Relaxed crystal structures

DyAuAl (Pnma), relaxed in r2SCAN:
{"group": "Pnma", "cell": {"a": 7.182, "b": 4.432, "c": 7.752}, "sites": [["Dy", "4c", 0.0085, 0.25, 0.1983], ["Au", "4c", 0.2878, 0.25, 0.9058], ["Al", "4c", 0.1735, 0.25, 0.579]]}

NaCaAu (F-43m), relaxed in r2SCAN:
{"group": "F-43m", "cell": {"a": 7.005}, "sites": [["Ca", "4a", 0, 0, 0], ["Au", "4c", 0.25, 0.25, 0.25], ["Na", "4b", 0.5, 0.5, 0.5]]}

CsAuHg (Pnma), relaxed in r2SCAN:
{"group": "Pnma", "cell": {"a": 8.518, "b": 5.263, "c": 8.784}, "sites": [["Cs", "4c", 0.0059, 0.25, 0.1884], ["Au", "4c", 0.3116, 0.25, 0.905], ["Hg", "4c", 0.1693, 0.25, 0.5822]]}

CsAuHg (P63/mmc), relaxed in r2SCAN:
{"group": "P6_3/mmc", "cell": {"a": 5.018, "c": 9.817}, "sites": [["Cs", "2a", 0, 0, 0], ["Au", "2c", "1/3", "2/3", 0.25], ["Hg", "2d", "1/3", "2/3", 0.75]]}

CsAuHg (Cmcm), relaxed in r2SCAN:
{"group": "Cmcm", "cell": {"a": 6.712, "b": 9.615, "c": 6.99}, "sites": [["Cs", "4c", 0, 0.6353, 0.25], ["Au", "4c", 0, 0.2512, 0.25], ["Hg", "4a", 0, 0, 0]]}

CsAuHg (P213), relaxed in r2SCAN:
{"group": "P2_13", "cell": {"a": 7.655}, "sites": [["Cs", "4a", 0.1537, 0.1537, 0.1537], ["Au", "4a", 0.4237, 0.4237, 0.4237], ["Hg", "4a", 0.8314, 0.8314, 0.8314]]}

HfAuGa (F-43m), relaxed in r2SCAN:
{"group": "F-43m", "cell": {"a": 6.215}, "sites": [["Hf", "4a", 0, 0, 0], ["Au", "4c", 0.25, 0.25, 0.25], ["Ga", "4b", 0.5, 0.5, 0.5]]}

TiAuGa (P63/mmc), relaxed in r2SCAN:
{"group": "P6_3/mmc", "cell": {"a": 4.392, "c": 5.9}, "sites": [["Ti", "2a", 0, 0, 0], ["Au", "2c", "1/3", "2/3", 0.25], ["Ga", "2d", "1/3", "2/3", 0.75]]}

TiAuGa (P-6m2), relaxed in r2SCAN:
{"group": "P-6m2", "cell": {"a": 4.364, "c": 5.972}, "sites": [["Ti", "1a", 0, 0, 0], ["Ti", "1b", 0, 0, 0.5], ["Au", "2h", "1/3", "2/3", 0.2457], ["Ga", "2i", "2/3", "1/3", 0.2631]]}
